Relaxed structures: In0.5625Al0.4375As0.3125P0.6875/In0.75Al0.25As on InP(001)

Each layer is strained to the substrate's lattice, and an alloy is one quasirandom cell.

A superlattice of the two layers (Al16As33In32P15), relaxed in r2SCAN:
96
Lattice="8.3226 0 0 0 8.3226 0 0 0 35.0633" pbc="T T T"
Al 4.154 0.003 0.639
In 0.031 0.018 0.651
Al 4.2 4.159 0.672
Al 8.29 4.151 0.686
P 6.237 4.177 1.946
As 2.093 4.07 1.997
As 2.211 0.093 2.123
As 6.136 8.306 2.053
Al 2.161 2.127 3.506
In 6.168 2.154 3.504
In 2.115 6.2 3.53
In 6.205 6.167 3.557
As 0.112 2.087 4.854
P 4.046 2.209 4.96
P 0.016 6.236 4.95
P 4.141 6.129 5.062
In 4.107 0.031 6.358
Al 4.112 4.146 6.373
In 0.066 4.178 6.422
In 0.063 8.306 6.412
P 6.124 4.146 7.64
P 6.23 0.012 7.747
P 2.221 4.159 7.851
P 2.105 0.006 7.963
Al 2.165 6.209 9.148
In 6.157 6.211 9.134
Al 2.122 2.119 9.174
In 6.204 2.112 9.155
P 0.098 2.196 10.453
As 0.102 6.13 10.485
P 4.063 2.085 10.578
P 4.048 6.234 10.605
Al 4.106 0.009 11.825
Al 4.15 4.147 11.845
In 0.066 0.057 11.864
Al 0.003 4.099 11.865
P 6.23 4.151 13.059
As 2.088 4.057 13.227
As 6.127 8.316 13.189
As 2.214 0.094 13.37
Al 2.161 2.128 14.743
In 6.158 2.157 14.653
In 6.211 6.151 14.662
In 2.102 6.189 14.751
As 0.077 2.095 16.048
P 8.294 6.223 16.128
P 4.074 2.212 16.161
P 4.181 6.112 16.217
In 4.149 0.008 17.517
In 0.01 4.18 17.632
Al 4.142 4.156 17.563
In 8.321 8.298 17.588
As 6.109 4.148 19.026
As 6.205 0.007 19.101
As 2.207 4.182 19.069
As 2.105 8.298 19.126
In 2.145 2.093 20.638
In 6.173 2.098 20.64
In 6.165 6.22 20.627
In 2.156 6.225 20.708
As 8.318 2.088 22.099
As 8.292 6.235 22.133
As 4.161 2.079 22.318
As 4.198 6.241 22.367
Al 4.18 0.02 23.69
In 8.289 0.018 23.679
Al 4.18 4.14 23.685
In 8.289 4.144 23.676
As 2.181 0.001 25.092
As 2.174 4.159 25.072
As 6.124 0.104 25.193
As 6.133 4.058 25.174
In 2.139 6.23 26.647
In 6.185 6.233 26.646
In 2.132 2.092 26.656
Al 6.186 2.092 26.654
As 8.22 2.077 28.035
As 0.002 6.25 28.126
As 4.264 2.169 28.198
As 4.162 6.157 28.289
In 4.176 0.023 29.72
In 8.306 0.026 29.665
Al 4.183 4.143 29.669
In 8.299 4.139 29.65
As 2.183 4.134 31.085
As 6.137 4.169 31.138
As 2.064 0.02 31.246
As 6.259 8.314 31.273
In 2.109 6.184 32.721
In 2.116 2.135 32.767
In 6.211 2.12 32.753
In 6.219 6.2 32.79
As 8.316 2.21 34.279
As 0.025 6.121 34.303
As 4.173 2.091 34.384
As 4.14 6.231 34.384
